Crystal record: TaCrAl6 (P4/mmm)

TaCrAl6 was modelled from TiCrAl6 (P4/mmm; itself a constructed crystal) by replacing Ti by Ta.

PBEsol: plane-wave DFT (VASP), gave the structure
HSE06: hybrid DFT (our DFT code), at the PBEsol geometry
PET-OMat-S: machine-learned potential, relaxed for itself

Computing times, on virtual CPUs of a shared AMD EPYC server
Method | k-points | One run
PBEsol (VASP) | 10×10×5 | not given
TM (VASP) | 10×10×5 | not given
r2SCAN (our DFT code) | 10×10×5 | 47 s on 1 CPU
HSE06 (our DFT code) | 8×8×4 | 82 s on 4 CPUs
RPA@PBEsol (VASP) | n/a | not given
PET-OMat-S | n/a | under 1 s on 1 CPU
PBEsol+DMFT (w2dynamics) | 10×10×4 | not given
One run is the wall time to compute the 8-atom cell from scratch, at fixed geometry with those k-points, plus any analysis of its bands, orbitals and charges, which differs between methods. The RPA's time for a cell covers about twenty starts of its program, on the primitive cell and several k-meshes, which count as one run. DMFT's k-points and times are for primitive cells, which can have fewer atoms, and one run covers its bands and all the iterations of its loop.

The anisotropy is the energy with the spins across an axis, as a mean over such directions, less that with them along it. Here that axis is the crystal's main axis of symmetry. It is the spin-orbit part alone, with no dipolar or shape energy, for a perfectly ordered crystal at 0 K, from the magnetic force theorem on a finer k-mesh than the one listed (in the first method, 17×17×8). In tests on 17 metals, PBEsol gave the measured sign for 16, but came within a factor of two for only 10. HSE06 tends to make a metal's bands too wide and its moments too large, so a GGA is often nearer to measurement. Bulk TaCrAl6 was computed with parallel spins. At its relaxed geometry under PBEsol, the lower of two antiparallel starts ends within 15 meV per magnetic atom, so the true order is left open.

Property | Method and value
Formation energy (eV/atom) | PBEsol gives −0.224, PET-OMat-S gives −0.227
Spin moment per atom (μB) | PBEsol gives 0.15, HSE06 gives 0.26
Volume per atom (Å³) | PBEsol gives 14.85, PET-OMat-S gives 15.22
Magnetocrystalline anisotropy (positive for an easy axis), in meV/atom | PBEsol gives −0.006

It has no band gap in PBEsol, and the states at the Fermi level are mainly Cr d. It has none in HSE06 either. Dynamical mean-field theory (PBEsol+DMFT in w2dynamics; U = 4.5 eV and J = 0.7 eV on Cr d) describes the paramagnet at 600 K. Such results depend on U and J. The paramagnet is a bad metal, in which d electrons of Cr scatter too strongly to form quasiparticles, so it has no mass enhancement. It has unscreened d moments of up to 1.4 μB.

At 0 K, PBEsol finds no imaginary vibration at the zone centre. The RPA's numerical error is about 5 meV per atom in a crystal with a clear gap and 15 in one without (40 in a magnetic metal), or at times three times that, so it doesn't resolve smaller differences. Its formation energies count from magnetic elements whose own energies can be 0.1 to 0.2 eV per atom off. In RPA@PBEsol (VASP), at the PBEsol geometry and so with some strain energy, this crystal's formation energy from the elements is −0.237 eV/atom.

data_TaCrAl6
_symmetry_space_group_name_H-M 'P4/mmm'
_symmetry_Int_Tables_number 123
_cell_length_a 3.796
_cell_length_b 3.796
_cell_length_c 8.248
_cell_angle_alpha 90
_cell_angle_beta 90
_cell_angle_gamma 90
loop_
_atom_site_label
_atom_site_fract_x
_atom_site_fract_y
_atom_site_fract_z
Al1 0 0 0.5
Al2 0.5 0.5 0
Al3 0 0.5 0.2602
Ta1 0 0 0
Cr1 0.5 0.5 0.5